Relaxed structures from a DFT study of these cases:
- the reaction Hf(CO)* + CO(g) → Hf(CO)2* at a top Hf atom (originally bonded to already come out onto the surface, 6.3 Å from its site, and has 6 F) on fluorinated monoclinic HfO2(-111), with 18.3 F per nm²
- the reaction Hf(CO)2* + 4 F* → Hf vacancy + HfF4(CO)2(g) at a top Hf atom (originally bonded to already come out onto the surface, 6.3 Å from its site, and has 6 F) on fluorinated monoclinic HfO2(-111), with 18.3 F per nm²
- the reaction Hf* + 4 F* → Hf vacancy + HfF4(g) at a top Hf atom (originally bonded to already come out onto the surface, 6.3 Å from its site, and has 6 F) on fluorinated monoclinic HfO2(-111), with 18.3 F per nm²
- the reaction Hf* + 4 F* + 2 CO(g) → Hf vacancy + HfF4(CO)2(g) at a top Hf atom (originally bonded to already come out onto the surface, 6.3 Å from its site, and has 6 F) on fluorinated monoclinic HfO2(-111), with 18.3 F per nm²
- a top Hf atom (originally bonded to already come out onto the surface, 6.3 Å from its site, and has 6 F) carrying 1 CO on fluorinated monoclinic HfO2(-111), with 18.3 F per nm²
- a top Hf atom (originally bonded to already come out onto the surface, 6.3 Å from its site, and has 6 F) carrying 2 CO on fluorinated monoclinic HfO2(-111), with 18.3 F per nm²

They can include metastable forms and reference structures, such as a clean host or a free molecule. Learned potentials proposed many of the starting structures, and made any amorphous part.

A slab (2 C, 48 F, 36 Hf and 50 O atoms), relaxed in r2SCAN+rVV10 with the first 48 atoms held:
136
Lattice="11.8704 0 0 -4.9449 11.0328 0 0 0 30" pbc="T T F"
F 9.338 1.95 6.002
F 3.736 5.632 6
F -1.868 9.308 6
F 6.496 1.331 6.55
F 0.893 5.012 6.549
F 7.156 8.689 6.55
F 2.478 2.904 6.79
F 8.741 6.584 6.793
F 3.136 10.257 6.793
F -0.059 2.375 6.91
F 6.208 6.051 6.912
F 0.603 9.726 6.913
F 7.902 3.656 7.112
F 2.297 7.333 7.113
F -3.308 11.009 7.113
F 10.588 0.273 7.436
F 4.982 3.952 7.436
F -0.624 7.63 7.437
O 4.238 0.622 7.831
Hf 9.644 2.478 7.787
O -1.368 4.301 7.831
Hf 4.039 6.155 7.787
O 4.898 7.978 7.832
Hf -1.566 9.832 7.787
Hf 6.326 0.195 8.047
Hf 0.721 3.875 8.045
Hf 6.986 7.552 8.046
Hf 3.796 2.488 8.232
Hf -1.809 6.166 8.234
Hf 4.457 9.844 8.233
F 8.348 0.873 8.5
F 2.743 4.551 8.499
F -2.862 8.229 8.502
Hf 0.484 0.349 8.714
Hf 6.749 4.027 8.713
Hf 1.143 7.705 8.713
F 1.806 2.053 8.871
O 5.873 2.157 8.941
F 8.072 5.729 8.873
O 0.267 5.835 8.941
F 2.467 9.407 8.875
O 6.533 9.512 8.942
O -0.677 2.062 9.205
O 5.588 5.74 9.205
O -0.017 9.419 9.206
O 8.494 3.226 9.455
O 2.889 6.904 9.455
O -2.716 10.583 9.456
O 3.784 2.913 10.192
O -1.785 6.576 10.169
O 4.482 10.304 10.159
O 6.58 0.207 10.471
O 1.006 3.852 10.518
O 7.276 7.557 10.466
O 0.216 0.26 10.801
O 6.481 3.944 10.815
O 0.872 7.617 10.816
Hf 5.457 2.007 11.114
Hf -0.067 5.645 11.112
Hf 6.145 9.314 11.068
O 4.872 7.77 11.173
O 4.196 0.42 11.29
Hf -0.272 2.302 11.255
O -1.374 4.085 11.307
Hf 5.97 5.989 11.292
Hf 0.374 9.671 11.294
Hf 8.545 3.501 11.519
Hf 2.929 7.141 11.515
Hf -2.676 10.852 11.493
O 9.654 1.69 11.604
O 4.039 5.356 11.554
O -1.58 9.047 11.562
Hf 8.339 0.123 11.691
Hf -2.848 7.454 11.692
Hf 2.764 3.794 11.84
O 8.028 5.541 12.002
O 2.415 9.241 11.973
O 1.75 1.824 12.072
O 7.221 1.91 12.278
O 1.667 5.596 12.302
O -3.974 9.259 12.297
O -1.172 6.541 12.627
O 5.079 10.166 12.616
O 4.452 2.848 12.712
F -0.235 2.558 13.338
O 5.98 6.297 13.34
O 0.472 9.987 13.361
O 3.456 7.567 13.514
O 8.709 3.662 13.619
O -2.302 10.897 13.663
O -3.231 7.342 13.845
O 8.052 0.032 13.877
O 2.313 3.627 13.993
F 0.833 7.469 13.986
O 0.18 0.041 14.125
Hf 7.661 5.383 14.11
Hf 2.222 9.114 14.091
Hf 1.432 1.664 14.234
F -0.071 5.004 14.313
Hf 7.682 2.108 14.443
Hf -3.538 9.325 14.407
O 6.42 3.775 14.527
F 6.21 8.716 14.493
Hf 5.195 10.715 14.531
F 5.663 1.3 14.641
Hf -1.2 6.854 14.59
Hf 4.468 3.377 14.777
F 9.749 1.606 14.87
O 3.923 5.285 14.985
Hf 1.796 5.502 14.984
Hf 4.831 7.057 15.002
O -1.546 8.824 15.017
Hf -0.619 10.651 15.006
F 3.326 1.613 15.194
F 9.345 5.562 15.44
F 3.962 9.263 15.367
F 6.683 6.192 15.714
F 1.174 9.716 15.727
F 2.585 7.267 15.755
F 0.657 2.138 15.932
F -3.117 10.854 16.019
F 0.114 6.557 16.108
F 7.648 1.925 16.335
F 7.839 8.7 16.359
F 5.978 10.566 16.49
F 4.714 3.109 16.649
F 1.804 4.533 16.583
F 4.976 7.532 16.869
F -0.692 10.903 16.906
Hf -4.192 10.341 17.732
C 2.214 1.23 18.296
O 2.807 2.107 18.652
C 6.252 8.639 18.814
F -2.965 9.424 18.832
F 11.632 0.315 19.001
O 5.724 7.973 19.541

A molecule (2 C, 4 F, 1 Hf and 2 O atoms), relaxed in r2SCAN+rVV10:
9
pbc="F F F"
Hf -0.418 0.024 -0.601
F -1.39 -1.35 -1.481
F -1.284 0.341 1.08
F -0.857 1.478 -1.74
F 1.445 -0.351 -0.854
C 0.859 2.108 0.461
O 1.368 3.023 0.862
C 0.057 -2.161 0.852
O 0.219 -3.112 1.422
